Relaxed structures from a DFT study of these cases:
- solid Ti(C11H19O4)2(NEt2)2 (C11H19O4 has SMILES CC(C)(C)OC(=O)C=C([O-])OC(C)(C)C); molecular crystal, 4 formula units per primitive cell, an ordered model of a disordered crystal
- gaseous Ti(C11H19O4)2(NEt2)2 (C11H19O4 has SMILES CC(C)(C)OC(=O)C=C([O-])OC(C)(C)C); 4 formula units per primitive cell, an ordered model of a disordered crystal

They can include metastable forms, forms that only their symmetry keeps from distorting, and reference structures, such as a clean host or a free molecule. Many lattices were held, and may come from another functional.

The crystal (TiC30H58N2O8), relaxed in rev-vdW-DF2 with the lattice free:
{"group": "P-1", "cell": {"a": 13.224, "b": 15.927, "c": 17.013, "alpha": 84.0, "beta": 86.93, "gamma": 84.46}, "sites": [["C", "2i", 0.0068, 0.1759, 0.6567], ["C", "2i", 0.008, 0.1172, 0.1526], ["C", "2i", 0.0125, 0.2082, 0.4806], ["C", "2i", 0.0164, 0.6909, 0.013], ["C", "2i", 0.0331, 0.2591, 0.6096], ["C", "2i", 0.037, 0.9086, 0.7031], ["C", "2i", 0.0441, 0.6614, 0.1886], ["C", "2i", 0.05, 0.7463, 0.1379], ["C", "2i", 0.0559, 0.4358, 0.2891], ["C", "2i", 0.0592, 0.7596, 0.7693], ["C", "2i", 0.0622, 0.8533, 0.7795], ["C", "2i", 0.0902, 0.7412, 0.5352], ["C", "2i", 0.0966, 0.2768, 0.9812], ["C", "2i", 0.1271, 0.4473, 0.5168], ["C", "2i", 0.1346, 0.9337, 0.039], ["C", "2i", 0.1352, 0.4222, 0.153], ["C", "2i", 0.1517, 0.4053, 0.2417], ["C", "2i", 0.1577, 0.0085, 0.9783], ["C", "2i", 0.1603, 0.5258, 0.4657], ["C", "2i", 0.1711, 0.5077, 0.8937], ["C", "2i", 0.1817, 0.9759, 0.5034], ["C", "2i", 0.1907, 0.2681, 0.3239], ["C", "2i", 0.2141, 0.1811, 0.321], ["C", "2i", 0.2221, 0.8334, 0.8529], ["C", "2i", 0.2357, 0.1264, 0.3899], ["C", "2i", 0.2469, 0.4433, 0.2628], ["C", "2i", 0.2485, 0.1793, 0.7765], ["C", "2i", 0.2593, 0.4475, 0.6537], ["C", "2i", 0.2693, 0.0451, 0.7054], ["C", "2i", 0.2712, 0.9763, 0.4427], ["C", "2i", 0.2713, 0.6991, 0.2949], ["C", "2i", 0.2788, 0.8963, 0.3999], ["C", "2i", 0.2861, 0.9388, 0.1659], ["C", "2i", 0.2873, 0.4989, 0.8947], ["C", "2i", 0.2934, 0.4121, 0.5752], ["C", "2i", 0.3046, 0.5711, 0.0149], ["C", "2i", 0.3086, 0.9047, 0.0851], ["C", "2i", 0.3224, 0.1099, 0.7441], ["C", "2i", 0.3254, 0.8455, 0.8465], ["C", "2i", 0.3304, 0.4108, 0.8751], ["C", "2i", 0.3322, 0.1887, 0.1173], ["C", "2i", 0.3349, 0.5673, 0.8391], ["C", "2i", 0.3364, 0.7284, 0.6544], ["C", "2i", 0.3403, 0.6295, 0.1369], ["C", "2i", 0.3535, 0.5645, 0.0871], ["C", "2i", 0.3717, 0.9867, 0.4792], ["C", "2i", 0.373, 0.1876, 0.6147], ["C", "2i", 0.3802, 0.6681, 0.27], ["C", "2i", 0.3906, 0.0669, 0.809], ["C", "2i", 0.3925, 0.8094, 0.9049], ["C", "2i", 0.4236, 0.2216, 0.0695], ["C", "2i", 0.4247, 0.3169, 0.0726], ["C", "2i", 0.4266, 0.1963, 0.9852], ["C", "2i", 0.4301, 0.6123, 0.3385], ["C", "2i", 0.4447, 0.7401, 0.2404], ["C", "2i", 0.45, 0.2438, 0.4881], ["C", "2i", 0.4503, 0.7129, 0.635], ["C", "2i", 0.4577, 0.1999, 0.5639], ["C", "2i", 0.4837, 0.6181, 0.6381], ["C", "2i", 0.4893, 0.2412, 0.3114], ["H", "2i", 0.0006, 0.8569, 0.4932], ["H", "2i", 0.0042, 0.9486, 0.8562], ["H", "2i", 0.0048, 0.8427, 0.9031], ["H", "2i", 0.0098, 0.5956, 0.7267], ["H", "2i", 0.014, 0.3756, 0.8318], ["H", "2i", 0.0172, 0.8138, 0.2819], ["H", "2i", 0.019, 0.2529, 0.2412], ["H", "2i", 0.0248, 0.6219, 0.0335], ["H", "2i", 0.0249, 0.6711, 0.251], ["H", "2i", 0.0249, 0.2158, 0.859], ["H", "2i", 0.0365, 0.6958, 0.393], ["H", "2i", 0.0395, 0.5046, 0.2744], ["H", "2i", 0.04, 0.9761, 0.7108], ["H", "2i", 0.0401, 0.1007, 0.3137], ["H", "2i", 0.0432, 0.696, 0.9504], ["H", "2i", 0.0535, 0.2005, 0.4234], ["H", "2i", 0.0557, 0.8512, 0.3693], ["H", "2i", 0.0654, 0.4232, 0.353], ["H", "2i", 0.0685, 0.3918, 0.1375], ["H", "2i", 0.0709, 0.418, 0.4855], ["H", "2i", 0.0733, 0.1286, 0.6577], ["H", "2i", 0.074, 0.9005, 0.0173], ["H", "2i", 0.079, 0.6773, 0.564], ["H", "2i", 0.0845, 0.7194, 0.8224], ["H", "2i", 0.0872, 0.4673, 0.5719], ["H", "2i", 0.0874, 0.0496, 0.9654], ["H", "2i", 0.0877, 0.1185, 0.1682], ["H", "2i", 0.0887, 0.2886, 0.6413], ["H", "2i", 0.0913, 0.8919, 0.6547], ["H", "2i", 0.0932, 0.568, 0.4469], ["H", "2i", 0.1043, 0.9584, 0.095], ["H", "2i", 0.1046, 0.7834, 0.1627], ["H", "2i", 0.1081, 0.2083, 0.9995], ["H", "2i", 0.1088, 0.7421, 0.7183], ["H", "2i", 0.11, 0.9724, 0.474], ["H", "2i", 0.1181, 0.6233, 0.1855], ["H", "2i", 0.1223, 0.4909, 0.1361], ["H", "2i", 0.13, 0.2883, 0.9207], ["H", "2i", 0.1332, 0.7737, 0.5747], ["H", "2i", 0.1376, 0.7342, 0.4806], ["H", "2i", 0.139, 0.4623, 0.9395], ["H", "2i", 0.1393, 0.31, 0.0203], ["H", "2i", 0.1394, 0.5721, 0.9039], ["H", "2i", 0.148, 0.4933, 0.8355], ["H", "2i", 0.1747, 0.0324, 0.5357], ["H", "2i", 0.1898, 0.9853, 0.9225], ["H", "2i", 0.1936, 0.9192, 0.546], ["H", "2i", 0.1982, 0.2109, 0.731], ["H", "2i", 0.2017, 0.1507, 0.8259], ["H", "2i", 0.2026, 0.3975, 0.1189], ["H", "2i", 0.2042, 0.5073, 0.4125], ["H", "2i", 0.207, 0.5057, 0.6455], ["H", "2i", 0.2072, 0.8913, 0.3712], ["H", "2i", 0.2079, 0.5627, 0.4979], ["H", "2i", 0.2124, 0.048, 0.9998], ["H", "2i", 0.2144, 0.1545, 0.2647], ["H", "2i", 0.2183, 0.0123, 0.7488], ["H", "2i", 0.2203, 0.4001, 0.6932], ["H", "2i", 0.225, 0.0756, 0.6557], ["H", "2i", 0.2251, 0.6451, 0.309], ["H", "2i", 0.2304, 0.995, 0.1627], ["H", "2i", 0.2349, 0.7433, 0.2487], ["H", "2i", 0.2375, 0.5127, 0.2499], ["H", "2i", 0.2555, 0.89, 0.209], ["H", "2i", 0.2611, 0.2185, 0.092], ["H", "2i", 0.2626, 0.4276, 0.3256], ["H", "2i", 0.2731, 0.7315, 0.3488], ["H", "2i", 0.2911, 0.2271, 0.7993], ["H", "2i", 0.2929, 0.6968, 0.6146], ["H", "2i", 0.2941, 0.84, 0.4424], ["H", "2i", 0.297, 0.3616, 0.9159], ["H", "2i", 0.3066, 0.6313, 0.8535], ["H", "2i", 0.3121, 0.7969, 0.648], ["H", "2i", 0.3122, 0.4014, 0.8144], ["H", "2i", 0.3131, 0.4195, 0.2268], ["H", "2i", 0.3158, 0.5604, 0.778], ["H", "2i", 0.3188, 0.7038, 0.716], ["H", "2i", 0.326, 0.4634, 0.6834], ["H", "2i", 0.326, 0.997, 0.6828], ["H", "2i", 0.3317, 0.461, 0.5362], ["H", "2i", 0.3333, 0.2036, 0.1789], ["H", "2i", 0.3338, 0.1194, 0.1171], ["H", "2i", 0.3383, 0.9552, 0.0425], ["H", "2i", 0.3403, 0.8981, 0.3536], ["H", "2i", 0.3446, 0.0346, 0.8567], ["H", "2i", 0.3518, 0.3587, 0.5868], ["H", "2i", 0.3524, 0.216, 0.9592], ["H", "2i", 0.3549, 0.3503, 0.048], ["H", "2i", 0.356, 0.8791, 0.7929], ["H", "2i", 0.3562, 0.9572, 0.189], ["H", "2i", 0.3668, 0.0434, 0.5113], ["H", "2i", 0.3704, 0.8532, 0.09], ["H", "2i", 0.3841, 0.5597, 0.3595], ["H", "2i", 0.3925, 0.9303, 0.5205], ["H", "2i", 0.3983, 0.5057, 0.1064], ["H", "2i", 0.407, 0.2552, 0.321], ["H", "2i", 0.4117, 0.7781, 0.1889], ["H", "2i", 0.4136, 0.4031, 0.8798], ["H", "2i", 0.4184, 0.5595, 0.8424], ["H", "2i", 0.4271, 0.3311, 0.1345], ["H", "2i", 0.4317, 0.1141, 0.8341], ["H", "2i", 0.4329, 0.9913, 0.4328], ["H", "2i", 0.4352, 0.3931, 0.3789], ["H", "2i", 0.438, 0.6505, 0.3878], ["H", "2i", 0.4389, 0.5877, 0.598], ["H", "2i", 0.4404, 0.1269, 0.9858], ["H", "2i", 0.4467, 0.0192, 0.7853], ["H", "2i", 0.4503, 0.7816, 0.2873], ["H", "2i", 0.468, 0.8263, 0.4166], ["H", "2i", 0.4711, 0.588, 0.6987], ["H", "2i", 0.4775, 0.2855, 0.7761], ["H", "2i", 0.486, 0.2262, 0.9476], ["H", "2i", 0.4891, 0.7396, 0.7508], ["H", "2i", 0.4898, 0.3421, 0.0382], ["H", "2i", 0.4921, 0.8279, 0.678], ["H", "2i", 0.4938, 0.4144, 0.6805], ["N", "2i", 0.0766, 0.2481, 0.5302], ["N", "2i", 0.0826, 0.7367, 0.0556], ["N", "2i", 0.2106, 0.3824, 0.5354], ["N", "2i", 0.2217, 0.8713, 0.054], ["O", "2i", 0.1688, 0.8696, 0.7904], ["O", "2i", 0.17, 0.3114, 0.2529], ["O", "2i", 0.1766, 0.7923, 0.9112], ["O", "2i", 0.1847, 0.3072, 0.3866], ["O", "2i", 0.2401, 0.1491, 0.4588], ["O", "2i", 0.2475, 0.6345, 0.9868], ["O", "2i", 0.2506, 0.0436, 0.3771], ["O", "2i", 0.2799, 0.2125, 0.5995], ["O", "2i", 0.2926, 0.7033, 0.1208], ["O", "2i", 0.3213, 0.5006, 0.9761], ["O", "2i", 0.3682, 0.7665, 0.9692], ["O", "2i", 0.3684, 0.2778, 0.4579], ["O", "2i", 0.3818, 0.6087, 0.2082], ["O", "2i", 0.397, 0.1473, 0.6861], ["O", "2i", 0.4589, 0.7518, 0.5521], ["O", "2i", 0.4905, 0.8238, 0.8862], ["Ti", "2i", 0.2159, 0.2701, 0.5003], ["Ti", "2i", 0.2211, 0.7581, 0.023]]}

A free molecule (30 C, 58 H, 2 N, 8 O and 1 Ti atoms), relaxed in rev-vdW-DF2:
99
pbc="F F F"
H 0.065 -4.176 0.107
H 1.452 1.718 3.521
H -4.701 1.134 -1.671
H -4.324 2.868 -1.585
H -3.953 1.805 -0.2
H -3.531 -0.304 -3.683
H -3.424 -2.048 -3.357
H -1.948 -1.122 -3.741
H 2.379 0.745 -3.565
H 2.447 2.519 -3.721
H 1.593 1.557 -4.946
H 0.996 4.413 -2.381
H 1.684 4.868 -0.806
H 0.006 4.27 -0.904
H 0.149 -2.911 -4.443
H 1.577 -2.111 -5.153
H 0.646 -1.293 -3.866
H 2.682 -1.101 -2.285
H 3.704 -1.786 -3.581
H 3.672 -2.556 -1.971
H 3.068 -4.764 -2.975
H 3.09 -4.058 -4.617
H 1.637 -4.917 -4.031
H -2.964 -4.41 3.305
H -3.032 -3.33 4.728
H -1.492 -4.113 4.271
H -3.126 -0.987 1.766
H -4.014 -1.531 3.219
H -3.878 -2.61 1.805
H -0.307 -1.89 4.125
H -1.814 -1.106 4.666
H -1.004 -0.552 3.172
H -1.382 4.908 1.495
H -3.145 4.652 1.403
H -2.038 3.549 0.536
H -2.283 3.491 4.854
H -3.385 4.535 3.912
H -1.645 4.93 4.012
H -2.896 1.448 1.774
H -4.125 2.468 2.574
H -3.009 1.481 3.557
H 5.333 -0.607 -0.063
H 4.877 0.991 0.584
H 3.703 0.051 -0.385
H 5.551 0.219 2.881
H 5.958 -1.411 2.27
H 4.785 -1.223 3.605
H 3.007 -2.486 2.335
H 4.197 -2.756 1.035
H 2.604 -2.041 0.655
H -2.637 1.653 -2.987
H -1.909 2.46 -1.592
H -3.677 -0.795 -1.202
H -2.156 -1.683 -1.287
H -0.167 0.904 -3.375
H -0.028 2.667 -3.39
H 1.619 2.552 0.004
H 2.55 2.62 -1.492
O 1.132 -3.386 -2.017
O -1.255 -3.069 1.931
O -0.748 2.763 2.935
O 3.038 0.179 2.336
O 0.432 -1.276 -1.505
O -0.949 -1.086 0.844
O -0.667 1.657 0.942
O 1.554 0.105 0.604
C 0.502 -2.519 -1.187
C -0.754 -2.34 0.902
C -0.128 1.914 2.08
C 1.866 0.538 1.757
C -0.045 -3.106 -0.044
C 1.09 1.413 2.543
N -1.929 0.389 -1.437
N 0.646 1.69 -1.631
C -3.968 1.865 -1.299
C -2.913 -1.084 -3.212
C 1.807 1.635 -3.869
C 1.021 4.149 -1.312
C 1.012 -2.263 -4.22
C 3.06 -2.034 -2.722
C 2.461 -4.252 -3.736
C -2.411 -3.652 3.88
C -3.348 -1.852 2.402
C -1.247 -1.431 3.779
C -2.17 4.14 1.449
C -2.373 4.107 3.948
C -3.093 2.088 2.642
C 4.503 -0.02 0.362
C 5.147 -0.781 2.665
C 3.41 -2.075 1.396
C -2.569 1.626 -1.879
C -2.693 -0.825 -1.717
C 0.494 1.736 -3.085
C 1.524 2.719 -1.079
C 1.917 -2.935 -3.187
C -2.074 -2.452 2.998
C -2.12 3.264 2.701
C 4.015 -0.694 1.645
Ti -0.219 0.354 -0.523
